Relaxed surfaces of Bi3Ti3O11 (Pn-3)

Miller indices refer to the conventional cell with roughly a = 9.4 Å. A slab's termination, or an adsorbate's site, needn't be the most stable one. Unless it was free, the lattice is the bulk crystal's, which may come from another functional.

A (100) slab (24 Bi, 88 O and 24 Ti atoms, net moment 1.8 μB), relaxed in r2SCAN with the first 72 atoms held:
136
Lattice="9.281 0 0 0 9.281 0 0 0 32.8923" pbc="T T F"
O 6.907 0.362 11.621
O 7.015 4.279 11.621
O 0.731 6.907 11.99
O 3.909 7.015 11.99
Bi 4.64 0 12.352
Bi 0 4.64 12.352
O 5.372 2.266 12.714
O 8.55 2.374 12.714
O 2.266 5.002 13.083
O 2.374 8.919 13.083
Ti 2.32 6.961 13.238
O 2.32 2.32 13.411
Bi 5.701 5.701 13.413
Bi 8.22 8.22 13.413
O 7.922 5.999 13.711
O 5.999 7.922 13.711
O 4.279 0.731 14.618
O 0.362 3.909 14.618
O 0.362 0.731 14.726
Ti 2.32 0.886 14.672
O 6.961 1.059 14.672
Ti 5.526 2.32 14.672
Ti 8.395 2.32 14.672
O 6.961 3.581 14.672
Ti 2.32 3.755 14.672
O 4.279 3.909 14.726
O 1.059 6.961 14.672
O 3.581 6.961 14.672
O 5.999 5.999 15.634
O 7.922 7.922 15.634
O 2.32 2.32 15.933
Bi 8.22 5.701 15.932
Bi 5.701 8.22 15.932
Ti 2.32 6.961 16.107
O 2.374 5.002 16.261
O 2.266 8.919 16.261
O 8.55 2.266 16.631
O 5.372 2.374 16.631
Bi 0 0 16.993
Bi 4.64 4.64 16.993
O 3.909 6.907 17.354
O 0.731 7.015 17.354
O 7.015 0.362 17.724
O 6.907 4.279 17.724
Ti 6.961 2.32 17.879
Bi 3.58 1.061 18.053
Bi 1.061 3.58 18.053
O 6.961 6.961 18.052
O 1.359 1.359 18.351
O 3.282 3.282 18.351
O 5.7 2.32 19.313
O 8.222 2.32 19.313
O 5.002 5.372 19.259
Ti 6.961 5.526 19.313
O 2.32 5.7 19.313
Ti 0.886 6.961 19.313
Ti 3.755 6.961 19.313
O 2.32 8.222 19.313
Ti 6.961 8.395 19.313
O 8.919 8.55 19.259
O 8.919 5.372 19.367
O 5.002 8.55 19.367
O 3.282 1.359 20.274
O 1.359 3.282 20.274
Bi 1.061 1.061 20.572
Bi 3.58 3.58 20.572
O 6.961 6.961 20.574
Ti 6.961 2.32 20.747
O 6.907 0.362 20.902
O 7.015 4.279 20.902
O 0.731 6.907 21.271
O 3.909 7.015 21.271
O 8.534 2.25 7.345
O 5.387 2.39 7.345
Bi 4.778 4.683 7.89
Bi 9.144 9.238 7.89
O 4.002 6.89 8.143
O 0.639 7.032 8.143
Ti 6.961 2.32 8.293
O 7.047 0.364 8.509
O 6.875 4.277 8.509
Bi 4.05 1.219 8.839
Bi 0.591 3.421 8.839
O 6.961 6.961 8.849
O 1.315 1.305 8.957
O 3.325 3.335 8.957
Ti 0.89 6.888 9.876
Ti 3.75 7.034 9.876
O 5.681 2.209 9.981
O 8.24 2.431 9.981
O 5.003 5.352 9.996
Ti 6.975 5.553 10.03
Ti 6.947 8.368 10.03
O 8.918 8.569 9.996
O 2.366 5.677 10.084
O 2.275 8.245 10.084
O 8.93 5.306 10.18
O 4.991 8.615 10.18
O 3.349 1.363 11.001
O 1.292 3.278 11.001
Bi 1.221 0.838 11.161
Bi 3.419 3.802 11.161
O 6.961 6.961 11.345
Ti 6.961 2.32 11.374
Bi 9.241 4.695 21.62
Bi 4.68 9.227 21.62
O 5.442 2.323 22.074
O 8.479 2.317 22.074
Ti 2.32 6.961 22.329
O 2.16 5.035 22.563
O 2.481 8.886 22.563
O 2.32 2.32 22.925
Bi 5.476 5.783 23.089
Bi 8.446 8.139 23.089
O 7.936 5.937 23.174
O 5.985 7.984 23.174
Ti 8.483 2.205 23.889
Ti 5.438 2.436 23.889
O 3.62 6.811 23.909
O 1.02 7.111 23.909
O 0.45 0.854 24.102
O 4.19 3.787 24.102
O 4.336 0.949 24.218
O 0.304 3.691 24.218
O 6.955 1.084 24.348
O 6.966 3.557 24.348
Ti 2.375 0.813 24.446
Ti 2.265 3.828 24.446
Ti 2.32 6.961 25.135
Bi 7.967 5.404 25.234
O 5.938 6.088 25.159
O 7.984 7.833 25.159
Bi 5.954 8.518 25.234
O 2.32 2.32 25.479
O 2.133 5.224 25.697
O 2.508 8.697 25.697

A (100) slab (24 Bi, 88 O and 24 Ti atoms, net moment 3 μB), relaxed in r2SCAN with the first 74 atoms held:
136
Lattice="9.281 0 0 0 9.281 0 0 0 33.0887" pbc="T T F"
Bi 1.061 1.061 11.816
Bi 3.58 3.58 11.816
O 6.961 6.961 11.817
Ti 6.961 2.32 11.99
O 6.907 0.362 12.145
O 7.015 4.279 12.145
O 0.731 6.907 12.515
O 3.909 7.015 12.515
Bi 4.64 0 12.876
Bi 0 4.64 12.876
O 5.372 2.266 13.238
O 8.55 2.374 13.238
O 2.266 5.002 13.608
O 2.374 8.919 13.608
Ti 2.32 6.961 13.762
O 2.32 2.32 13.936
Bi 5.701 5.701 13.937
Bi 8.22 8.22 13.937
O 7.922 5.999 14.235
O 5.999 7.922 14.235
O 4.279 0.731 15.143
O 0.362 3.909 15.143
Ti 2.32 0.886 15.197
O 6.961 1.059 15.197
Ti 5.526 2.32 15.197
Ti 8.395 2.32 15.197
O 6.961 3.581 15.197
Ti 2.32 3.755 15.197
O 1.059 6.961 15.197
O 3.581 6.961 15.197
O 0.362 0.731 15.251
O 4.279 3.909 15.251
O 5.999 5.999 16.158
O 7.922 7.922 16.158
O 2.32 2.32 16.458
Bi 8.22 5.701 16.456
Bi 5.701 8.22 16.456
Ti 2.32 6.961 16.631
O 2.374 5.002 16.786
O 2.266 8.919 16.786
O 8.55 2.266 17.155
O 5.372 2.374 17.155
Bi 0 0 17.517
Bi 4.64 4.64 17.517
O 3.909 6.907 17.879
O 0.731 7.015 17.879
O 7.015 0.362 18.248
O 6.907 4.279 18.248
Ti 6.961 2.32 18.403
Bi 3.58 1.061 18.578
Bi 1.061 3.58 18.578
O 6.961 6.961 18.576
O 1.359 1.359 18.876
O 3.282 3.282 18.876
O 5.7 2.32 19.837
O 8.222 2.32 19.837
O 5.002 5.372 19.783
Ti 6.961 5.526 19.837
O 2.32 5.7 19.837
Ti 0.886 6.961 19.837
Ti 3.755 6.961 19.837
O 2.32 8.222 19.837
Ti 6.961 8.395 19.837
O 8.919 8.55 19.783
O 8.919 5.372 19.891
O 5.002 8.55 19.891
O 3.282 1.359 20.799
O 1.359 3.282 20.799
Bi 1.061 1.061 21.097
Bi 3.58 3.58 21.097
O 6.961 6.961 21.098
Ti 6.961 2.32 21.271
O 6.907 0.362 21.426
O 7.015 4.279 21.426
O 2.959 5.28 7.052
O 1.682 8.642 7.052
Ti 2.32 6.961 7.671
O 8.57 2.196 7.897
O 5.351 2.444 7.897
Bi 9.256 0.171 8.335
Bi 4.666 4.469 8.335
O 0.902 6.634 8.689
O 3.739 7.287 8.689
Ti 6.961 2.32 8.916
O 7 0.392 9.021
O 6.921 4.249 9.021
O 6.961 6.961 9.323
Bi 3.959 1.096 9.411
Bi 0.681 3.544 9.411
O 1.335 1.345 9.531
O 3.306 3.295 9.531
O 4.982 5.405 10.396
O 8.939 8.517 10.396
O 5.667 2.215 10.533
O 8.255 2.426 10.533
Ti 6.997 5.551 10.497
Ti 6.925 8.37 10.497
Ti 3.736 6.944 10.599
Ti 0.905 6.977 10.599
O 8.938 5.311 10.681
O 2.388 5.693 10.683
O 2.253 8.229 10.683
O 4.984 8.61 10.681
O 3.278 1.378 11.523
O 1.362 3.263 11.523
O 0.739 6.901 21.792
O 3.902 7.02 21.792
Bi 9.218 4.826 22.092
Bi 4.703 9.095 22.092
O 5.454 2.278 22.634
O 8.467 2.362 22.634
O 2.057 4.971 23.046
O 2.583 8.95 23.046
O 2.32 2.32 23.263
Ti 2.32 6.961 23.292
Bi 5.357 5.738 23.648
Bi 8.564 8.183 23.648
O 8.032 5.938 23.677
O 5.89 7.984 23.677
Ti 8.462 2.286 24.442
Ti 5.46 2.354 24.442
Ti 2.32 0.968 24.525
Ti 2.321 3.673 24.525
O 3.602 6.617 24.49
O 1.038 7.304 24.49
O 0.419 0.825 24.626
O 4.222 3.816 24.626
O 4.296 0.918 24.82
O 0.345 3.722 24.82
O 6.937 1.095 24.899
O 6.984 3.546 24.899
Bi 8.01 5.467 25.739
O 5.974 6.085 25.671
O 7.947 7.837 25.671
Bi 5.912 8.454 25.739
O 2.32 2.32 25.765

A (110) slab (24 Bi, 88 O and 24 Ti atoms), relaxed in r2SCAN with the first 56 atoms held:
136
Lattice="9.281 0 0 0 13.1253 0 0 0 27.8253" pbc="T T F"
O 4.279 2.196 11.589
O 5.002 8.758 11.589
O 0.362 2.12 11.666
Ti 2.32 2.267 11.737
O 8.919 8.682 11.666
Ti 6.961 8.83 11.737
O 6.961 2.39 11.859
O 2.32 4.173 11.859
O 2.32 8.952 11.859
O 6.961 10.736 11.859
O 2.266 0.261 11.978
O 7.015 6.824 11.978
Bi 0 0 12.751
Ti 5.526 3.281 12.751
Ti 8.395 3.281 12.751
Bi 0 6.563 12.751
Ti 0.886 9.844 12.751
Ti 3.755 9.844 12.751
O 2.266 6.301 13.524
O 7.015 12.864 13.524
O 2.32 2.39 13.643
O 6.961 4.173 13.643
O 6.961 8.952 13.643
O 2.32 10.736 13.643
Ti 2.32 4.296 13.765
O 0.362 4.443 13.836
Ti 6.961 10.858 13.765
O 8.919 11.006 13.836
O 4.279 4.367 13.913
O 5.002 10.929 13.913
O 8.55 1.858 14.098
O 0.731 8.421 14.098
O 5.372 1.934 14.174
O 3.909 8.497 14.174
Bi 3.58 0 14.251
Bi 5.701 6.563 14.251
O 1.359 0 14.673
O 7.922 6.563 14.673
Ti 6.961 1.014 15.018
Ti 2.32 7.577 15.018
O 2.374 4.054 15.771
O 6.907 10.617 15.771
O 5.7 0 16.032
O 8.222 0 16.032
O 3.282 1.36 16.032
Bi 1.061 1.781 16.032
Bi 4.64 3.281 16.032
Bi 8.22 4.781 16.032
O 5.999 5.203 16.032
O 1.059 6.563 16.032
O 3.581 6.563 16.032
O 5.999 7.922 16.032
Bi 8.22 8.344 16.032
Bi 4.64 9.844 16.032
Bi 1.061 11.344 16.032
O 3.282 11.766 16.032
O 5.612 7.947 7.305
O 4.878 4.82 7.362
O 1.026 1.743 7.472
O 2.183 7.073 7.462
O 8.551 8.732 7.725
Bi 5.486 0.134 7.934
O 4.012 2.238 7.889
Bi 4.141 6.624 7.948
O 7.803 13.029 8.057
Ti 7.197 7.876 8.411
Ti 2.382 1.357 8.494
O 3.509 12.937 9.043
Bi 8.678 1.523 9.089
Bi 1.205 8.308 9.08
Bi 4.97 3.603 9.175
O 6.973 4.097 9.184
O 8.276 6.555 9.303
O 2.131 10.478 9.299
O 6 1.529 9.431
O 1.039 0.091 9.465
O 3.347 5.124 9.516
O 5.705 6.573 9.533
O 5.966 11.823 9.471
O 3.444 7.908 9.553
Bi 8.108 11.355 9.584
O 6.837 9.142 9.742
Bi 4.567 9.934 9.657
O 2.166 2.59 9.822
Bi 1.102 4.675 9.827
Ti 2.233 12.01 10.313
Ti 7.031 5.617 10.364
O 7.98 0.032 10.847
O 1.44 6.563 10.774
O 5.409 4.543 11.23
Bi 3.588 6.613 11.346
O 3.823 11.201 11.284
Bi 5.839 0.377 11.351
O 8.646 4.699 11.359
O 0.694 11.324 11.424
O 7.051 2.476 16.296
O 2.411 9.046 16.274
Ti 2.386 5.573 17.015
Ti 6.916 12.168 17.064
O 1.27 0.01 17.435
O 7.997 6.547 17.455
O 5.408 11.178 17.861
O 3.847 4.629 18.009
O 8.53 11.259 17.982
Bi 3.443 0.26 18.104
Ti 6.952 2.107 18.084
O 0.737 4.656 18.09
Bi 5.796 6.877 18.105
O 4.32 8.783 18.196
O 5.063 2.17 18.262
O 2.211 10.656 18.326
O 2.176 6.795 18.449
O 0.232 8.63 18.383
Ti 2.389 8.697 18.383
O 6.991 0.277 18.506
O 7.086 3.944 18.482
O 8.956 2.02 18.584
O 2.441 2.183 18.727
O 6.84 8.721 18.825
Bi 0.066 6.617 19.225
Ti 8.39 9.988 19.317
Bi 0.045 13.05 19.325
Ti 0.867 3.394 19.414
Ti 3.828 3.463 19.402
Ti 5.464 10.129 19.371
O 2.137 12.723 20.007
O 6.997 6.135 20.07
O 2.329 8.878 20.136
Ti 2.299 10.832 20.123
Ti 6.997 4.386 20.238
O 6.944 10.778 20.186
O 2.346 4.037 20.327
O 5.303 3.692 20.539
O 0.369 10.627 20.458
O 4.142 10.726 20.452
O 8.779 3.863 20.593

A (111) slab (24 Bi, 88 O and 24 Ti atoms, net moment 3.4 μB), relaxed in r2SCAN with the first 64 atoms held:
136
Lattice="13.1253 0 0 6.5626 11.3668 0 0 0 26.0678" pbc="T T F"
Ti 12.111 4.374 10.866
Ti 16.407 8.301 10.866
Ti 10.858 10.058 10.866
O 13.125 2.759 10.966
O 11.267 6.203 11.032
O 15.245 6.656 11.032
O 12.864 9.875 11.032
O 8.952 9.987 10.966
O 17.298 9.987 10.966
O 5.203 3.004 11.139
O 7.922 3.004 11.139
O 6.563 5.359 11.139
Bi 0 0 11.197
O 8.497 0.225 11.45
O 2.509 3.896 11.45
O 8.682 7.246 11.45
O 4.367 0.375 11.877
O 10.617 3.594 11.877
O 4.704 7.397 11.877
O 10.929 0.966 12.294
O 1.934 1.419 12.294
O 6.824 8.982 12.294
Bi 6.563 1.732 12.422
Bi 4.781 4.817 12.422
Bi 8.344 4.817 12.422
O 13.125 4.819 12.422
O 10.736 8.958 12.422
O 15.515 8.958 12.422
Ti 14.139 3.203 12.522
Ti 8.83 8.887 12.522
Ti 16.407 10.643 12.522
O 13.125 7.578 12.708
O 6.563 3.789 13.359
Ti 3.281 0.723 13.545
Ti 10.858 2.48 13.545
Ti 5.548 8.163 13.545
O 4.173 2.409 13.645
O 8.952 2.409 13.645
O 6.563 6.548 13.645
Bi 11.344 6.549 13.646
Bi 14.907 6.549 13.646
Bi 13.125 9.635 13.646
O 12.864 2.385 13.774
O 17.753 9.948 13.774
O 8.758 10.401 13.774
O 14.984 3.969 14.191
O 9.071 7.773 14.191
O 15.321 10.991 14.191
O 11.006 4.12 14.618
O 17.179 7.471 14.618
O 11.191 11.142 14.618
Bi 0 0 14.871
O 13.125 6.008 14.929
O 11.766 8.363 14.929
O 14.485 8.363 14.929
O 6.824 1.492 15.036
O 4.443 4.711 15.036
O 8.421 5.164 15.036
O 2.39 1.38 15.102
O 10.736 1.38 15.102
O 6.563 8.608 15.102
Ti 8.83 1.309 15.202
Ti 3.281 3.066 15.202
Ti 7.577 6.992 15.202
O 0 0 7.441
O 15.779 5.805 8.116
O 10.263 6.166 8.116
O 13.334 10.763 8.116
O 5.362 2.561 8.28
O 8.227 3.363 8.28
O 6.099 5.443 8.28
Bi 13.267 2.09 8.448
Bi 8.302 10.199 8.448
Bi 17.807 10.445 8.448
Ti 5.625 0.72 8.577
Ti 9.69 4.511 8.577
Ti 4.374 6.136 8.577
O 9.28 0.216 8.944
O 2.109 3.222 8.944
O 8.298 7.929 8.944
O 11.131 3.555 9.188
O 17.606 7.863 9.188
O 10.638 11.316 9.188
Bi 6.563 3.789 9.464
O 1.394 0.731 9.606
O 11.795 0.842 9.606
O 6.499 9.794 9.606
Ti 15.242 4.982 9.716
O 13.397 5.176 9.673
Ti 9.819 7.043 9.716
O 10.91 8.544 9.673
O 15.07 9.014 9.673
Ti 14.315 10.709 9.716
O 6.556 0.973 10.045
O 4.127 5.202 10.045
O 9.004 5.191 10.045
Bi 9.823 1.788 10.472
Bi 3.2 1.966 10.472
Bi 6.665 7.613 10.472
Bi 13.125 7.578 10.48
Bi 6.563 3.789 15.588
Bi 13.023 3.754 15.596
Bi 16.488 9.401 15.596
Bi 9.865 9.579 15.596
O 10.683 6.176 16.023
O 15.561 6.164 16.023
O 13.132 10.394 16.023
Ti 5.373 0.658 16.352
O 4.618 2.353 16.395
O 8.778 2.823 16.395
Ti 9.869 4.324 16.352
O 6.291 6.191 16.395
Ti 4.446 6.384 16.352
O 13.189 1.572 16.462
O 7.892 10.525 16.462
O 18.294 10.636 16.462
Bi 13.125 7.578 16.604
O 9.05 0.051 16.88
O 2.082 3.504 16.88
O 8.556 7.812 16.88
O 11.39 3.438 17.124
O 17.579 8.145 17.124
O 10.408 11.151 17.124
Ti 15.314 5.231 17.491
Ti 9.998 6.856 17.491
Ti 14.063 10.647 17.491
Bi 1.881 0.922 17.62
Bi 11.386 1.168 17.62
Bi 6.421 9.277 17.62
O 13.589 5.924 17.788
O 11.461 8.004 17.788
O 14.326 8.806 17.788
O 6.354 0.604 17.952
O 9.425 5.201 17.952
O 3.909 5.562 17.952
O 0 0 18.627
